Relaxed structures: C2/m TaSb2(001) on R-3m RbNdS2(0001)

8 cells of TaSb2(001) on 10 of RbNdS2(0001), with [1-10] along [5-1-40]; the film is strained by +2.4% and −1.0% in the plane and −0.6% along its normal. The learned potential PET-MAD placed the film on the substrate, for up to three pairs of terminations. DFT then relaxed up to 6 Å on each side of the interface, with the rest of the substrate held and the rest of the film rigid, and the same atoms of each slab alone.

The strained slab of C2/m TaSb2(001) alone (64 Sb and 32 Ta atoms), relaxed in r2SCAN+rVV10:
96
Lattice="-2.0979 -10.901 0 12.5874 -7.2673 0 0 0 25.6" pbc="T T F"
Sb 11.196 -14.29 6.63
Sb 8.049 -12.474 6.63
Sb 4.902 -10.657 6.63
Sb 1.755 -8.84 6.63
Sb 12.245 -8.84 6.63
Sb 9.098 -7.023 6.63
Sb 5.951 -5.206 6.63
Sb 2.804 -3.389 6.63
Ta 8.541 -15.254 6.726
Ta 5.395 -13.437 6.726
Ta 2.248 -11.62 6.726
Ta -0.899 -9.803 6.726
Ta 9.591 -9.803 6.726
Ta 6.444 -7.986 6.726
Ta 3.297 -6.17 6.726
Ta 0.15 -4.353 6.726
Sb 9.644 -16.977 8.611
Sb 6.497 -15.16 8.611
Sb 3.35 -13.344 8.611
Sb 0.203 -11.527 8.611
Sb 10.693 -11.527 8.611
Sb 7.546 -9.71 8.611
Sb 4.399 -7.893 8.611
Sb 1.252 -6.076 8.611
Ta 9.204 -14.101 9.04
Ta 6.057 -12.285 9.04
Ta 2.91 -10.468 9.04
Ta -0.236 -8.651 9.04
Ta 10.253 -8.651 9.04
Ta 7.106 -6.834 9.04
Ta 3.959 -5.017 9.04
Ta 0.812 -3.2 9.04
Sb 11.236 -14.205 11.095
Sb 8.089 -12.388 11.095
Sb 4.942 -10.571 11.095
Sb 1.796 -8.754 11.095
Sb 12.285 -8.754 11.095
Sb 9.138 -6.937 11.095
Sb 5.991 -5.12 11.095
Sb 2.844 -3.304 11.095
Sb 8.442 -15.452 11.562
Sb 5.295 -13.636 11.562
Sb 2.148 -11.819 11.562
Sb -0.999 -10.002 11.562
Sb 9.491 -10.002 11.562
Sb 6.344 -8.185 11.562
Sb 3.197 -6.368 11.562
Sb 0.05 -4.551 11.562
Ta 10.472 -15.557 13.55
Ta 7.325 -13.741 13.55
Ta 4.178 -11.924 13.55
Ta 1.032 -10.107 13.55
Ta 11.521 -10.107 13.55
Ta 8.374 -8.29 13.55
Ta 5.228 -6.473 13.55
Ta 2.081 -4.657 13.55
Sb 10.022 -12.668 14.107
Sb 6.875 -10.852 14.107
Sb 3.728 -9.035 14.107
Sb 0.581 -7.218 14.107
Sb 11.071 -7.218 14.107
Sb 7.924 -5.401 14.107
Sb 4.777 -3.584 14.107
Sb 1.63 -1.767 14.107
Sb 8.545 -15.248 15.74
Sb 5.398 -13.431 15.74
Sb 2.251 -11.614 15.74
Sb -0.896 -9.797 15.74
Sb 9.594 -9.797 15.74
Sb 6.447 -7.98 15.74
Sb 3.3 -6.163 15.74
Sb 0.153 -4.347 15.74
Ta 11.246 -14.195 16.245
Ta 8.099 -12.378 16.245
Ta 4.952 -10.561 16.245
Ta 1.806 -8.744 16.245
Ta 12.295 -8.744 16.245
Ta 9.148 -6.927 16.245
Ta 6.001 -5.111 16.245
Ta 2.855 -3.294 16.245
Sb 10.164 -12.442 18.271
Sb 7.017 -10.625 18.271
Sb 3.87 -8.809 18.271
Sb 0.723 -6.992 18.271
Sb 11.213 -6.992 18.271
Sb 8.066 -5.175 18.271
Sb 4.919 -3.358 18.271
Sb 1.772 -1.541 18.271
Sb 10.63 -15.277 18.89
Sb 7.483 -13.46 18.89
Sb 4.336 -11.643 18.89
Sb 1.189 -9.826 18.89
Sb 11.679 -9.826 18.89
Sb 8.532 -8.01 18.89
Sb 5.385 -6.193 18.89
Sb 2.238 -4.376 18.89
